Relaxed crystal structures

Mn4NH3 (Pm-3m), relaxed in r2SCAN:
{"group": "Pm-3m", "cell": {"a": 4.004}, "sites": [["Mn", "1a", 0, 0, 0], ["Mn", "3c", 0, 0.5, 0.5], ["N", "1b", 0.5, 0.5, 0.5], ["H", "3d", 0.5, 0, 0]]}

Mn4H3 (P-42m), relaxed in r2SCAN:
{"group": "P-42m", "cell": {"a": 4.224, "c": 3.794}, "sites": [["Mn", "4n", 0.2578, 0.2578, 0.2362], ["H", "1a", 0, 0, 0], ["H", "2f", 0.5, 0, 0.5]]}

MgMn7H6 (Fm-3m), relaxed in r2SCAN:
{"group": "Fm-3m", "cell": {"a": 7.978}, "sites": [["Mg", "4a", 0, 0, 0], ["Mn", "4b", 0.5, 0.5, 0.5], ["Mn", "24d", 0, 0.25, 0.25], ["H", "24e", 0.2665, 0, 0]]}

Mn3H2 (Cmcm), relaxed in r2SCAN:
{"group": "Cmcm", "cell": {"a": 8.813, "b": 4.672, "c": 4.578}, "sites": [["Mn", "4c", 0, 0.2108, 0.25], ["Mn", "8g", 0.1585, 0.7063, 0.25], ["H", "8e", 0.2218, 0, 0]]}

Mn4Sn (I4/m), relaxed in r2SCAN:
{"group": "I4/m", "cell": {"a": 6.258, "c": 4.122}, "sites": [["Sn", "2a", 0, 0, 0], ["Mn", "8h", 0.1957, 0.3975, 0]]}

Mn4Hg (I4/m), relaxed in r2SCAN:
{"group": "I4/m", "cell": {"a": 7.048, "c": 3.248}, "sites": [["Hg", "2a", 0, 0, 0], ["Mn", "8h", 0.1861, 0.3954, 0]]}

Mn4Zn (I4/m), relaxed in r2SCAN:
{"group": "I4/m", "cell": {"a": 6.826, "c": 3.111}, "sites": [["Zn", "2a", 0, 0, 0], ["Mn", "8h", 0.1991, 0.3994, 0]]}

Mn5Hg (C2/m), relaxed in r2SCAN:
{"group": "C2/m", "cell": {"a": 13.041, "b": 3.302, "c": 4.405, "beta": 95.75}, "sites": [["Mn", "2a", 0, 0, 0], ["Mn", "4i", 0.1756, 0, 0.4881], ["Mn", "4i", 0.3308, 0, 0.0312], ["Hg", "2d", 0, 0.5, 0.5]]}

LiMn3 (Fm-3m), relaxed in r2SCAN:
{"group": "Fm-3m", "cell": {"a": 6.164}, "sites": [["Li", "4a", 0, 0, 0], ["Mn", "4b", 0.5, 0.5, 0.5], ["Mn", "8c", 0.25, 0.25, 0.25]]}

MgMn7 (Im-3m), relaxed in r2SCAN:
{"group": "Im-3m", "cell": {"a": 6.291}, "sites": [["Mg", "2a", 0, 0, 0], ["Mn", "6b", 0, 0.5, 0.5], ["Mn", "8c", 0.25, 0.25, 0.25]]}
